Relaxed crystal structures

Sc2MgGa2 (P4/mbm), relaxed in PBE:
{"group": "P4/mbm", "cell": {"a": 7.233, "c": 3.85}, "sites": [["Sc", "4h", 0.1739, 0.6739, 0.5], ["Ga", "4g", 0.375, 0.875, 0], ["Mg", "2a", 0, 0, 0]]}

Sc5Ga3 (P63/mcm), relaxed in PBE:
{"group": "P6_3/mcm", "cell": {"a": 8.111, "c": 5.946}, "sites": [["Sc", "4d", "1/3", "2/3", 0], ["Sc", "6g", 0.2419, 0, 0.25], ["Ga", "6g", 0.6009, 0, 0.25]]}

LaScGa (I4/mmm), relaxed in PBE:
{"group": "I4/mmm", "cell": {"a": 4.469, "c": 16.027}, "sites": [["La", "4e", 0, 0, 0.3253], ["Sc", "4c", 0, 0.5, 0], ["Ga", "4e", 0, 0, 0.1198]]}

BaSc2Ga2 (I4/mmm), relaxed in PBE:
{"group": "I4/mmm", "cell": {"a": 4.689, "c": 12.37}, "sites": [["Ba", "2a", 0, 0, 0], ["Sc", "4d", 0, 0.5, 0.25], ["Ga", "4e", 0, 0, 0.3893]]}

CaScGa2 (Pmmn), relaxed in PBE:
{"group": "Pmmn", "origin": 2, "cell": {"a": 3.961, "b": 4.171, "c": 11.089}, "sites": [["Ca", "2a", 0.25, 0.25, 0.8885], ["Ga", "2a", 0.25, 0.25, 0.1988], ["Ga", "2b", 0.25, 0.75, 0.3443], ["Sc", "2b", 0.25, 0.75, 0.5996]]}

ScMgGa (P-62m), relaxed in PBE:
{"group": "P-62m", "cell": {"a": 7.024, "c": 4.255}, "sites": [["Sc", "3g", 0.5715, 0, 0.5], ["Mg", "3f", 0.2461, 0, 0], ["Ga", "2c", "1/3", "2/3", 0], ["Ga", "1b", 0, 0, 0.5]]}

CaScGa (I4/mmm), relaxed in PBE:
{"group": "I4/mmm", "cell": {"a": 4.698, "c": 14.332}, "sites": [["Ca", "4e", 0, 0, 0.3232], ["Sc", "4c", 0, 0.5, 0], ["Ga", "4e", 0, 0, 0.1098]]}

CaScSn (I4/mmm), relaxed in PBE:
{"group": "I4/mmm", "cell": {"a": 4.56, "c": 16.435}, "sites": [["Ca", "4e", 0, 0, 0.3274], ["Sc", "4c", 0, 0.5, 0], ["Sn", "4e", 0, 0, 0.1248]]}

LaGa (Cmcm), relaxed in PBE:
{"group": "Cmcm", "cell": {"a": 4.565, "b": 11.567, "c": 4.249}, "sites": [["La", "4c", 0, 0.1414, 0.25], ["Ga", "4c", 0, 0.4323, 0.25]]}

CaSc4Ga5 (Cmcm), relaxed in PBE:
{"group": "Cmcm", "cell": {"a": 4.009, "b": 53.076, "c": 3.999}, "sites": [["Ca", "4c", 0, 0.2264, 0.25], ["Sc", "4c", 0, 0.0268, 0.25], ["Sc", "4c", 0, 0.4305, 0.25], ["Sc", "4c", 0, 0.6233, 0.25], ["Sc", "4c", 0, 0.8343, 0.25], ["Ga", "4c", 0, 0.4844, 0.25], ["Ga", "4c", 0, 0.0809, 0.25], ["Ga", "4c", 0, 0.8881, 0.25], ["Ga", "4c", 0, 0.6767, 0.25], ["Ga", "4c", 0, 0.2923, 0.25]]}
